Relaxed surfaces of CrBeAs2V5B7O32 (P2)

Miller indices refer to the conventional cell with roughly a = 4.6 Å, b = 7.1 Å, c = 18.6 Å, beta = 90.1°. A slab's termination, or an adsorbate's site, needn't be the most stable one. Unless it was free, the lattice is the bulk crystal's, which may come from another functional.

A (001) slab (2 As, 7 B, 1 Be, 1 Cr, 32 O and 5 V atoms), relaxed in r2SCAN+rVV10 with the first 26 atoms held:
48
Lattice="4.5732 0 0 0 7.1588 0 0 0 33.0637" pbc="T T F"
O 0.657 6.177 11.767
O 1.677 2.672 12.081
O 3.464 1.08 12.427
V 0.094 0.031 13.036
B 2.387 1.847 13.054
O 1.408 0.925 13.635
O 2.953 2.658 14.133
O 4.036 6.285 14.329
O 1.074 4.596 14.766
V 2.337 3.633 15.384
B 0.056 5.444 15.378
O 3.587 4.624 15.982
O 0.662 6.266 16.42
O 1.736 2.693 16.674
O 3.374 1.023 17.099
V 0.058 0.052 17.709
B 2.345 1.863 17.709
O 1.316 1.023 18.318
O 2.954 2.693 18.743
O 4.027 6.266 18.997
O 1.103 4.624 19.435
V 2.352 3.633 20.033
B 0.061 5.444 20.039
O 3.615 4.596 20.651
O 0.653 6.285 21.088
O 1.736 2.658 21.284
O 0.705 6.191 7.393
O 3.265 0.678 7.855
Cr 4.552 7.009 8.496
Be 2.412 1.502 8.858
O 1.013 0.955 9.18
O 3.011 2.682 9.586
O 3.961 6.023 9.74
O 1.09 4.457 10.158
As 2.364 3.58 10.831
B 0.056 5.262 10.81
O 3.601 4.497 11.534
O 3.229 0.87 21.843
V 0.006 0.005 22.391
B 2.273 1.856 22.398
O 1.156 1.097 22.983
O 2.957 2.681 23.344
O 4.077 6.054 23.644
O 1.35 4.713 24.134
B 0.021 4.975 24.334
As 2.346 3.405 24.784
O 3.8 4.261 25.187
O 1.711 2.496 25.929

A (001) slab (4 As, 14 B, 2 Be, 2 Cr, 64 O and 10 V atoms), relaxed in r2SCAN+rVV10 with the first 52 atoms held:
96
Lattice="4.5732 0 0 0 7.1588 0 0 0 51.4908" pbc="T T F"
O 3.587 4.624 15.982
O 0.662 6.266 16.42
O 1.736 2.693 16.674
O 3.374 1.023 17.099
V 0.058 0.052 17.709
B 2.345 1.863 17.709
O 1.316 1.023 18.318
O 2.954 2.693 18.743
O 4.027 6.266 18.997
O 1.103 4.624 19.435
V 2.352 3.633 20.033
B 0.061 5.444 20.039
O 3.615 4.596 20.651
O 0.653 6.285 21.088
O 1.736 2.658 21.284
O 3.282 0.925 21.782
V 0.023 0.031 22.382
B 2.302 1.847 22.364
O 1.226 1.08 22.99
O 3.012 2.672 23.336
O 4.032 6.177 23.65
O 1.075 4.492 23.89
As 2.298 3.547 24.598
B 0.033 5.24 24.588
O 3.575 4.453 25.258
O 0.718 6 25.707
O 1.64 2.603 25.784
O 3.48 0.71 26.298
Be 2.364 1.814 26.922
Cr 0.078 6.953 26.922
O 1.249 0.71 27.546
O 3.089 2.603 28.06
O 4.011 6 28.137
O 1.154 4.453 28.587
As 2.43 3.547 29.246
B 0.122 5.24 29.256
O 3.653 4.492 29.955
O 0.696 6.177 30.195
O 1.716 2.672 30.508
O 3.503 1.08 30.854
V 0.132 0.031 31.463
B 2.426 1.847 31.481
O 1.447 0.925 32.062
O 2.992 2.658 32.56
O 4.075 6.285 32.756
O 1.113 4.596 33.193
V 2.376 3.633 33.811
B 0.095 5.444 33.805
O 3.626 4.624 34.409
O 0.701 6.266 34.847
O 1.774 2.693 35.101
O 3.413 1.023 35.526
O 0.712 6.186 7.422
O 3.272 0.681 7.861
Cr 4.559 7.02 8.514
Be 2.419 1.518 8.852
O 1.021 0.974 9.183
O 3.014 2.71 9.564
O 3.967 6.052 9.772
O 1.099 4.484 10.163
As 2.37 3.59 10.823
B 0.062 5.272 10.828
O 3.609 4.493 11.54
O 0.661 6.172 11.804
O 1.674 2.662 12.052
O 3.448 1.072 12.42
V 0.087 0.04 13.047
B 2.381 1.852 13.045
O 1.394 0.952 13.639
O 2.948 2.675 14.115
O 4.032 6.294 14.341
O 1.073 4.599 14.767
V 2.336 3.635 15.382
B 0.054 5.447 15.379
V 0.098 0.053 36.136
B 2.385 1.866 36.136
O 1.355 1.025 36.743
O 2.994 2.701 37.163
O 4.07 6.266 37.428
O 1.2 4.686 37.888
V 2.42 3.644 38.466
B 0.119 5.464 38.475
O 3.709 4.576 39.085
O 0.667 6.333 39.535
O 1.788 2.66 39.693
O 3.22 0.857 40.306
V 0.021 0.03 40.846
B 2.287 1.873 40.838
O 1.148 1.157 41.426
O 2.978 2.708 41.769
O 4.119 6.069 42.102
O 1.399 4.739 42.593
B 0.067 4.99 42.787
As 2.387 3.418 43.224
O 3.849 4.259 43.628
O 1.758 2.498 44.364
